Relaxed structures: Fddd Ag2SO4(001) on P-3m1 Mg3Nb6O11(0001)

2 cells of Ag2SO4(001) on 2 of Mg3Nb6O11(0001), with [100] along [2-1-10]; the film is strained by +4.5% and +2.9% in the plane and −3.6% along its normal. The learned potential PET-MAD placed the film on the substrate, for up to three pairs of terminations. DFT then relaxed up to 6 Å on each side of the interface, with the rest of the substrate held and the rest of the film rigid, and the same atoms of each slab alone.

The interface (24 Ag, 18 Mg, 36 Nb, 114 O and 12 S atoms), relaxed in r2SCAN+rVV10:
204
Lattice="-3.0156 5.2232 0 -9.0469 -5.2232 0 0 0 53.76" pbc="T T F"
Mg -12.016 0.022 6.515
Mg -9.067 -1.753 7.388
Mg -2.986 -1.723 7.479
O -1.354 -0.783 7.732
O -9.043 -3.623 7.772
O -10.672 -0.798 7.774
O -7.508 -0.852 7.899
O -4.574 -0.831 7.881
O -6.021 1.678 7.881
O -6.053 -3.491 8.069
O -2.987 1.759 8.08
Nb -7.636 -4.408 9.138
Nb -6.027 -1.61 9.058
Nb -7.424 0.807 9.053
Nb -4.634 0.807 9.062
Nb -1.395 0.807 9.127
Nb -3.012 3.61 9.128
O -10.53 -2.596 10.236
O -3.011 -0.018 10.24
O -4.536 2.626 10.24
O -7.555 -2.606 10.252
O -4.519 -2.609 10.252
O -9.052 -0.014 10.252
Nb -9.042 -3.614 11.401
Nb -10.667 -0.803 11.401
Nb -7.417 -0.801 11.388
Nb -4.642 -0.808 11.386
Nb -6.032 1.604 11.387
Nb -4.411 4.417 11.399
O -9.047 -1.741 12.582
O -3.016 -1.741 12.582
O -7.634 -4.408 12.691
O -6.031 -1.631 12.691
O -7.444 0.816 12.691
O -4.619 0.816 12.691
O -1.413 0.816 12.691
O -3.016 3.592 12.691
Mg -6.031 -3.482 13.408
Mg -3.016 1.741 13.408
Mg -6.031 0 13.975
Mg 0 0 13.975
Mg -9.047 -1.741 14.542
Mg -3.016 -1.741 14.542
O -9.047 -3.592 15.259
O -10.65 -0.815 15.259
O -7.444 -0.815 15.259
O -4.619 -0.815 15.259
O -1.412 -0.816 15.259
O -6.031 1.631 15.259
O -6.031 -3.482 15.368
O -3.016 1.741 15.368
Nb -7.649 -4.416 16.556
Nb -6.031 -1.614 16.556
Nb -7.429 0.807 16.556
Nb -4.634 0.807 16.556
Nb -1.397 0.807 16.556
Nb -3.016 3.61 16.556
O -7.539 -2.612 17.698
O -4.523 -2.612 17.698
O -9.047 0 17.698
O -3.016 0 17.698
O -4.523 2.612 17.698
O -1.508 2.612 17.698
Nb -9.047 -3.609 18.839
Nb -10.665 -0.807 18.839
Nb -7.429 -0.807 18.839
Nb -4.634 -0.807 18.839
Nb -1.397 -0.807 18.839
Nb -6.031 1.614 18.839
O -9.047 -1.741 20.027
O -3.016 -1.741 20.027
O -7.634 -4.408 20.136
O -6.031 -1.631 20.136
O -7.444 0.816 20.136
O -4.619 0.816 20.136
O -1.413 0.816 20.136
O -3.016 3.592 20.136
Mg -6.031 -3.482 20.853
Mg -3.016 1.741 20.853
Mg -6.031 0 21.42
Mg 0 0 21.42
Mg -9.047 -1.741 21.987
Mg -3.016 -1.741 21.987
O -9.047 -3.592 22.704
O -10.65 -0.815 22.704
O -7.444 -0.815 22.704
O -4.619 -0.815 22.704
O -1.412 -0.816 22.704
O -6.031 1.631 22.704
O -6.031 -3.482 22.813
O -3.016 1.741 22.813
Nb -7.65 -4.417 24.003
Nb -6.038 -1.621 24.008
Nb -7.435 0.806 24.003
Nb -4.623 0.816 24.002
Nb -1.402 0.808 24.005
Nb -3.017 3.621 24.007
O -7.539 -2.609 25.112
O -4.537 -2.609 25.14
O -9.033 0.001 25.106
O -3.048 -0.017 25.111
O -4.554 2.613 25.097
O -1.512 2.609 25.092
Nb -9.077 -3.635 26.326
Nb -7.453 -0.814 26.289
Nb -4.652 -0.795 26.302
Nb -6.036 1.627 26.291
Nb -10.668 -0.826 26.353
Nb -1.453 -0.817 26.374
O -9.061 -1.765 27.273
O -3.056 3.443 27.338
O -3.056 -1.747 27.396
O -1.553 0.831 27.433
O -10.571 0.857 27.409
O -6.055 -1.576 27.645
O -7.446 0.823 27.557
O -4.659 0.82 27.597
Mg -6.044 -3.478 28.238
Mg -3.014 1.762 28.384
Mg -6.013 0.074 28.979
Ag -3.197 -1.356 29.657
O -1.717 2.67 29.748
O -4.07 2.58 29.947
O -6.439 -3.624 30.129
O -7.189 0.815 30.367
S -2.852 3.199 30.603
O -2.951 4.652 30.556
Ag -8.8 -3.277 30.783
S -8.461 1.051 31.139
Ag -4.794 -0.52 31.579
Ag -2.164 0.186 31.585
O -8.963 -0.201 31.689
O -2.656 2.657 31.956
O -8.243 2.086 32.148
O -8.53 -2.862 33.077
O -5.546 2.307 33.25
O -6.255 -0.034 33.256
O -0.599 0.205 33.316
S -9.057 -3.869 34.049
Ag -3.222 -0.85 33.976
Ag -8.889 -0.515 34.002
S -5.871 1.14 34.098
Ag -3.176 3.102 34.095
Ag -6.133 -2.492 34.168
O -7.901 -4.339 34.873
O -10.095 -3.242 34.896
O -4.633 0.779 34.877
O -6.997 1.435 35.015
O -6.28 -1.557 36.28
O -8.663 -0.973 36.282
O -2.632 -0.973 36.282
O -3.265 3.666 36.28
Ag -10.316 -2.898 37.135
S -7.471 -1.267 37.123
Ag -10.653 0.361 37.133
Ag -4.622 0.361 37.133
Ag -7.301 2.325 37.135
S -4.456 3.957 37.123
O -7.792 -2.446 37.966
O -7.149 -0.089 37.968
O -1.118 -0.089 37.968
O -4.776 2.777 37.966
O -4.782 -2.446 39.333
O -10.163 -0.09 39.332
O -4.132 -0.09 39.332
O -1.767 2.777 39.333
Ag -7.295 -2.901 40.164
S -10.487 -1.268 40.177
S -4.456 -1.268 40.177
Ag -7.642 0.363 40.167
Ag -1.611 0.363 40.167
Ag -4.279 2.322 40.164
O -9.296 -1.564 41.017
O -3.265 -1.564 41.017
O -5.646 -0.972 41.019
O -2.63 4.251 41.019
O -7.155 -3.584 42.361
O -7.788 1.054 42.358
O -1.757 1.054 42.358
O -4.14 1.639 42.361
S -8.979 1.347 43.205
S -2.947 1.347 43.205
Ag -9.134 -2.27 43.263
Ag -11.844 -0.252 43.261
Ag -5.813 -0.252 43.261
Ag -6.118 2.954 43.263
O -5.64 -2.694 44.046
O -9.301 0.167 44.048
O -3.27 0.167 44.048
O -2.624 2.529 44.046
O -8.714 -2.665 45.53
O -6.223 0.125 45.535
O -0.192 0.125 45.535
O -5.699 2.558 45.53
Ag -6.078 -2.29 46.317
Ag -8.86 -0.218 46.319
Ag -2.829 -0.219 46.319
Ag -3.062 2.934 46.317
S -8.979 -3.879 46.386
S -5.964 1.345 46.386
O -7.766 -4.112 47.207
O -4.75 1.111 47.207
O -7.185 1.581 47.196
O -1.154 1.581 47.196

The strained slab of Fddd Ag2SO4(001) alone (24 Ag, 48 O and 12 S atoms), relaxed in r2SCAN+rVV10:
84
Lattice="-3.0156 5.2232 0 -9.0469 -5.2232 0 0 0 30.24" pbc="T T F"
O -8.085 1.134 6.625
O -7.341 -3.28 6.792
O -1.722 2.329 6.832
O -3.157 0.378 6.855
O -4.121 2.61 6.968
Ag -6.101 1.729 7.218
S -2.937 1.772 7.385
Ag -8.793 -1.721 7.514
S -9.197 1.477 7.542
Ag -4.52 -0.918 7.939
Ag -1.22 -0.616 8.026
O -9.534 0.288 8.376
O -5.695 -2.662 8.495
O -2.911 1.675 8.873
O -6.154 0.387 9.548
O -9.175 -4.895 9.718
O -5.762 2.77 9.746
O -8.986 -2.465 9.847
Ag -2.988 -0.223 10.439
Ag -6.381 -1.993 10.546
S -5.963 1.507 10.517
Ag -3.02 3.278 10.508
S -9.115 -3.714 10.622
Ag -8.908 -0.02 10.57
O -4.757 1.245 11.355
O -7.172 1.618 11.378
O -7.906 -3.869 11.485
O -1.304 1.544 11.452
O -6.344 -1.447 12.734
O -8.727 -0.863 12.736
O -2.696 -0.863 12.736
O -3.329 3.776 12.734
Ag -10.38 -2.788 13.589
S -7.535 -1.157 13.577
Ag -10.717 0.471 13.587
Ag -4.686 0.471 13.587
Ag -7.364 2.435 13.589
S -4.52 4.067 13.577
O -7.856 -2.336 14.42
O -7.213 0.021 14.423
O -1.182 0.021 14.423
O -4.84 2.887 14.42
O -4.846 -2.336 15.787
O -10.227 0.02 15.786
O -4.196 0.02 15.786
O -1.831 2.887 15.787
Ag -7.359 -2.791 16.619
S -10.551 -1.158 16.632
S -4.52 -1.158 16.632
Ag -7.706 0.473 16.621
Ag -1.675 0.473 16.621
Ag -4.343 2.432 16.619
O -9.36 -1.454 17.471
O -3.329 -1.454 17.471
O -5.71 -0.862 17.474
O -2.694 4.361 17.474
O -7.219 -3.474 18.815
O -7.852 1.164 18.813
O -1.821 1.164 18.813
O -4.204 1.749 18.815
Ag -9.197 -2.16 19.717
Ag -11.908 -0.142 19.715
Ag -5.877 -0.142 19.715
S -9.042 1.457 19.659
S -3.011 1.457 19.659
Ag -6.182 3.064 19.717
O -5.704 -2.584 20.501
O -9.365 0.277 20.503
O -3.334 0.277 20.503
O -2.688 2.639 20.501
O -8.778 -2.555 21.985
O -6.287 0.235 21.989
O -0.256 0.235 21.989
O -5.763 2.668 21.985
S -9.043 -3.769 22.841
Ag -6.142 -2.18 22.772
Ag -8.924 -0.108 22.773
Ag -2.893 -0.108 22.773
S -6.028 1.455 22.841
Ag -3.126 3.044 22.772
O -7.83 -4.002 23.662
O -4.814 1.221 23.662
O -7.249 1.691 23.651
O -1.218 1.691 23.651
